Relaxed structures: K2Ge2F4ICl

In K2Ge2F4ICl, every F atom was replaced by H or Br. Each began in the structure of K2Ge2F4ICl, and the atoms and the lattice relaxed within its symmetry.

K2Ge2F4ICl (Pm), relaxed in r2SCAN (VASP):
{"group": "Pm", "cell": {"a": 6.12, "b": 6.322, "c": 7.13, "beta": 111.97}, "sites": [["Cl", "1b", 0.2776, 0.5, 0.1769], ["F", "2c", 0.2204, 0.2066, 0.6971], ["F", "2c", 0.7722, 0.2938, 0.3049], ["Ge", "1a", 0.34, 0, 0.8905], ["Ge", "1b", 0.6338, 0.5, 0.1141], ["I", "1a", 0.7568, 0, 0.8109], ["K", "1a", 0.1027, 0, 0.3408], ["K", "1b", 0.904, 0.5, 0.6628]]}

K2Ge2F4ICl (Pm), relaxed in PBEsol (VASP):
{"group": "Pm", "cell": {"a": 5.973, "b": 6.161, "c": 7.263, "beta": 109.38}, "sites": [["Cl", "1b", 0.2574, 0.5, 0.1514], ["F", "2c", 0.2328, 0.2129, 0.6883], ["F", "2c", 0.7608, 0.2879, 0.3127], ["Ge", "1a", 0.3179, 0, 0.8789], ["Ge", "1b", 0.6454, 0.5, 0.1229], ["I", "1a", 0.7888, 0, 0.8429], ["K", "1a", 0.1066, 0, 0.3442], ["K", "1b", 0.8966, 0.5, 0.6576]]}

K2Ge2F4ICl (Pm), relaxed in SCAN (VASP):
{"group": "Pm", "cell": {"a": 6.073, "b": 6.286, "c": 7.105, "beta": 112.0}, "sites": [["Cl", "1b", 0.2728, 0.5, 0.1709], ["F", "2c", 0.2211, 0.2083, 0.6984], ["F", "2c", 0.7722, 0.2925, 0.3038], ["Ge", "1a", 0.3382, 0, 0.8943], ["Ge", "1b", 0.6346, 0.5, 0.1103], ["I", "1a", 0.7609, 0, 0.8156], ["K", "1a", 0.1059, 0, 0.3443], ["K", "1b", 0.901, 0.5, 0.6602]]}

K2Ge2F4ICl (Pm), relaxed in vdW-DF-cx (SIESTA):
{"group": "Pm", "cell": {"a": 5.971, "b": 6.09, "c": 7.261, "beta": 110.62}, "sites": [["Cl", "1b", 0.2506, 0.5, 0.162], ["F", "2c", 0.2344, 0.2226, 0.6945], ["F", "2c", 0.763, 0.2775, 0.3064], ["Ge", "1a", 0.3119, 0, 0.8908], ["Ge", "1b", 0.6408, 0.5, 0.1125], ["I", "1a", 0.7865, 0, 0.8362], ["K", "1a", 0.1416, 0, 0.3534], ["K", "1b", 0.8738, 0.5, 0.6434]]}

K2Ge2H4ICl (Pm), relaxed in PBEsol (VASP):
{"group": "Pm", "cell": {"a": 5.794, "b": 6.301, "c": 6.755, "beta": 113.59}, "sites": [["Cl", "1a", 0.9387, 0, 0.2292], ["Ge", "1a", 0.4889, 0, 0.1376], ["Ge", "1b", 0.5496, 0.5, 0.8686], ["H", "2c", 0.4883, 0.3202, 0.6847], ["H", "2c", 0.5249, 0.1818, 0.3177], ["I", "1b", 0.0259, 0.5, 0.7466], ["K", "1a", 0.8024, 0, 0.7187], ["K", "1b", 0.1682, 0.5, 0.2947]]}

K2Ge2H4ICl (Pm), relaxed in vdW-DF-cx (SIESTA):
{"group": "Pm", "cell": {"a": 5.919, "b": 6.338, "c": 6.845, "beta": 114.28}, "sites": [["Cl", "1a", 0.9479, 0, 0.2329], ["Ge", "1a", 0.4889, 0, 0.1339], ["Ge", "1b", 0.5529, 0.5, 0.8697], ["H", "2c", 0.4836, 0.3175, 0.6837], ["H", "2c", 0.528, 0.1846, 0.3152], ["I", "1b", 0.0258, 0.5, 0.7508], ["K", "1a", 0.8007, 0, 0.7169], ["K", "1b", 0.1604, 0.5, 0.2981]]}

K2Ge2Br4ICl (Pm), relaxed in PBEsol (VASP):
{"group": "Pm", "cell": {"a": 5.984, "b": 7.522, "c": 7.817, "beta": 109.27}, "sites": [["Br", "2c", 0.3211, 0.2572, 0.6979], ["Br", "2c", 0.6657, 0.2449, 0.3035], ["Cl", "1b", 0.1485, 0.5, 0.093], ["Ge", "1a", 0.4557, 0, 0.9225], ["Ge", "1b", 0.5261, 0.5, 0.0774], ["I", "1a", 0.8909, 0, 0.8807], ["K", "1a", 0.1882, 0, 0.3388], ["K", "1b", 0.817, 0.5, 0.6846]]}

K2Ge2Br4ICl (Pm), relaxed in SCAN (VASP):
{"group": "Pm", "cell": {"a": 6.078, "b": 7.412, "c": 7.973, "beta": 107.65}, "sites": [["Br", "2c", 0.3097, 0.2557, 0.6784], ["Br", "2c", 0.6761, 0.2481, 0.3211], ["Cl", "1b", 0.1692, 0.5, 0.1047], ["Ge", "1a", 0.4291, 0, 0.8932], ["Ge", "1b", 0.5496, 0.5, 0.1025], ["I", "1a", 0.871, 0, 0.877], ["K", "1a", 0.1843, 0, 0.3218], ["K", "1b", 0.8252, 0.5, 0.7017]]}
